Relaxed structures from a DFT study of interstitial Hf in Si (Fd-3m)

They can include metastable forms, forms that only their symmetry keeps from distorting, and reference structures, such as a clean host or a free molecule. Many lattices were held, and may come from another functional. Learned potentials proposed many of the starting structures, and made any amorphous part.

A supercell with the defect (1 Hf and 216 Si atoms, charge +1, net moment 1 μB), relaxed in HSE06:
217
Lattice="16.3327 0 0 0 0 16.3327 0 -16.3327 0" pbc="T T T"
Si 6.122 -15.651 0.681
Si 0.714 -15.629 0.702
Si 3.413 -12.922 0.683
Si 8.816 -12.899 0.667
Si 14.305 -12.913 0.699
Si 0.684 -10.203 0.683
Si 6.116 -10.197 0.68
Si 11.569 -10.206 0.681
Si 3.404 -7.485 0.679
Si 8.842 -7.492 0.683
Si 14.293 -7.489 0.679
Si 0.695 -4.777 0.665
Si 6.124 -4.764 0.684
Si 11.554 -4.781 0.696
Si 14.435 -2.129 0.709
Si 3.406 -2.043 0.679
Si 8.844 -2.048 0.693
Si 11.462 -15.486 0.787
Si 4.766 -14.289 2.044
Si 15.656 -14.289 2.043
Si 2.042 -11.568 2.041
Si 7.467 -11.552 2.048
Si 12.931 -11.557 2.046
Si 4.758 -8.842 2.045
Si 10.206 -8.849 2.043
Si 15.653 -8.846 2.044
Si 2.045 -6.129 2.044
Si 7.484 -6.126 2.043
Si 12.929 -6.138 2.044
Si 4.763 -3.404 2.043
Si 10.205 -3.407 2.044
Si 2.059 -0.679 2.048
Si 7.475 -0.68 2.042
Si 10.104 -14.196 2.145
Si 15.71 -3.467 2.117
Si 12.896 -0.665 2.057
Si 3.413 -15.651 3.412
Si 8.81 -15.668 3.44
Si 14.293 -15.647 3.398
Si 0.683 -12.929 3.404
Si 6.12 -12.927 3.406
Si 11.583 -12.899 3.434
Si 3.401 -10.207 3.404
Si 8.844 -10.205 3.405
Si 14.292 -10.203 3.408
Si 0.68 -7.488 3.403
Si 6.123 -7.486 3.404
Si 11.566 -7.492 3.408
Si 3.404 -4.764 3.402
Si 8.844 -4.768 3.406
Si 14.271 -4.789 3.429
Si 0.701 -2.023 3.423
Si 6.124 -2.044 3.405
Si 11.556 -2.048 3.405
Si 2.043 -14.29 4.765
Si 7.465 -14.284 4.785
Si 12.931 -14.293 4.77
Si 4.761 -11.567 4.767
Si 10.201 -11.551 4.782
Si 15.654 -11.568 4.764
Si 2.042 -8.847 4.765
Si 7.483 -8.845 4.767
Si 12.93 -8.848 4.767
Si 4.763 -6.126 4.765
Si 10.207 -6.126 4.766
Si 15.655 -6.137 4.775
Si 2.05 -3.407 4.772
Si 7.485 -3.405 4.764
Si 12.928 -3.399 4.772
Si 4.768 -0.682 4.768
Si 10.207 -0.68 4.774
Si 15.647 -0.677 4.769
Si 6.114 -15.653 6.136
Si 11.569 -15.651 6.127
Si 0.681 -15.649 6.123
Si 3.402 -12.929 6.126
Si 8.844 -12.927 6.129
Si 14.293 -12.929 6.123
Si 0.681 -10.209 6.125
Si 6.124 -10.208 6.126
Si 11.569 -10.197 6.134
Si 3.403 -7.487 6.124
Si 8.846 -7.486 6.127
Si 14.29 -7.493 6.129
Si 0.681 -4.765 6.126
Si 6.125 -4.765 6.125
Si 11.566 -4.764 6.125
Si 3.408 -2.041 6.126
Si 8.845 -2.044 6.126
Si 14.292 -2.041 6.127
Si 4.758 -14.288 7.492
Si 10.205 -14.289 7.483
Si 15.653 -14.289 7.484
Si 2.042 -11.568 7.486
Si 7.483 -11.567 7.489
Si 12.931 -11.566 7.48
Si 15.654 -8.851 7.486
Si 4.763 -8.847 7.486
Si 10.204 -8.842 7.492
Si 2.043 -6.127 7.485
Si 7.485 -6.126 7.486
Si 12.929 -6.129 7.48
Si 4.764 -3.405 7.485
Si 10.207 -3.404 7.487
Si 15.654 -3.405 7.483
Si 2.045 -0.68 7.479
Si 7.482 -0.682 7.481
Si 12.93 -0.681 7.483
Si 3.403 -15.655 8.847
Si 8.837 -15.651 8.837
Si 14.293 -15.653 8.841
Si 0.681 -12.93 8.845
Si 6.123 -12.929 8.848
Si 11.567 -12.922 8.836
Si 3.403 -10.209 8.846
Si 8.846 -10.207 8.848
Si 14.29 -10.208 8.844
Si 0.682 -7.489 8.845
Si 6.125 -7.487 8.847
Si 11.571 -7.485 8.846
Si 3.405 -4.767 8.845
Si 8.847 -4.764 8.846
Si 14.294 -4.776 8.834
Si 0.691 -2.045 8.834
Si 6.124 -2.041 8.842
Si 11.571 -2.043 8.843
Si 2.046 -14.288 10.203
Si 7.485 -14.29 10.206
Si 12.929 -14.284 10.19
Si 4.763 -11.568 10.208
Si 10.208 -11.568 10.207
Si 15.656 -11.563 10.202
Si 2.043 -8.849 10.206
Si 7.485 -8.847 10.208
Si 12.93 -8.848 10.204
Si 4.765 -6.127 10.207
Si 10.205 -6.129 10.204
Si 15.653 -6.129 10.203
Si 2.046 -3.403 10.203
Si 7.478 -3.407 10.2
Si 12.935 -3.414 10.189
Si 4.77 -0.68 10.204
Si 10.201 -0.679 10.191
Si 15.665 -0.684 10.188
Si 11.547 -15.629 11.535
Si 14.323 -2.072 11.53
Si 8.826 -2.023 11.549
Si 0.696 -15.668 11.554
Si 6.126 -15.649 11.568
Si 3.405 -12.93 11.569
Si 8.845 -12.928 11.566
Si 14.273 -12.913 11.552
Si 0.681 -10.207 11.569
Si 6.125 -10.209 11.568
Si 11.566 -10.203 11.566
Si 3.405 -7.49 11.567
Si 8.846 -7.488 11.569
Si 14.294 -7.492 11.562
Si 0.69 -4.773 11.559
Si 6.124 -4.765 11.569
Si 11.585 -4.777 11.555
Si 3.416 -2.045 11.558
Si 12.922 -0.701 12.786
Si 4.766 -14.29 12.929
Si 10.207 -14.289 12.926
Si 15.704 -14.234 12.878
Si 2.048 -11.563 12.927
Si 7.486 -11.568 12.928
Si 12.928 -11.558 12.928
Si 4.763 -8.851 12.929
Si 10.206 -8.846 12.929
Si 15.654 -8.847 12.928
Si 2.047 -6.129 12.929
Si 7.474 -6.137 12.927
Si 12.934 -6.136 12.925
Si 10.133 -3.467 12.872
Si 4.767 -3.406 12.928
Si 15.666 -3.414 12.916
Si 2.061 -0.684 12.917
Si 7.481 -0.678 12.935
Si 11.541 -2.129 14.148
Si 14.388 -15.623 14.194
Si 3.409 -15.653 14.289
Si 8.851 -15.647 14.289
Si 0.698 -12.913 14.31
Si 6.126 -12.929 14.289
Si 11.551 -12.913 14.277
Si 3.405 -10.208 14.293
Si 8.841 -10.203 14.29
Si 14.291 -10.204 14.291
Si 0.688 -7.492 14.288
Si 6.121 -7.493 14.293
Si 11.571 -7.489 14.289
Si 3.416 -4.776 14.288
Si 8.821 -4.789 14.312
Si 14.31 -4.78 14.273
Si 0.72 -2.072 14.259
Si 6.123 -2.041 14.29
Si 15.657 -6.136 15.648
Si 2.06 -3.414 15.647
Si 2.06 -14.284 15.653
Si 7.48 -14.293 15.652
Si 12.888 -14.208 15.694
Si 4.769 -11.566 15.651
Si 10.204 -11.557 15.652
Si 15.654 -11.558 15.655
Si 2.045 -8.848 15.652
Si 7.482 -8.848 15.652
Si 12.93 -8.847 15.652
Si 4.77 -6.129 15.653
Si 10.206 -6.138 15.653
Si 12.928 -3.479 15.654
Si 7.477 -3.399 15.654
Si 4.767 -0.681 15.652
Si 10.192 -0.665 15.685
Hf 12.93 -0.661 15.653
Si 15.796 -0.702 15.66
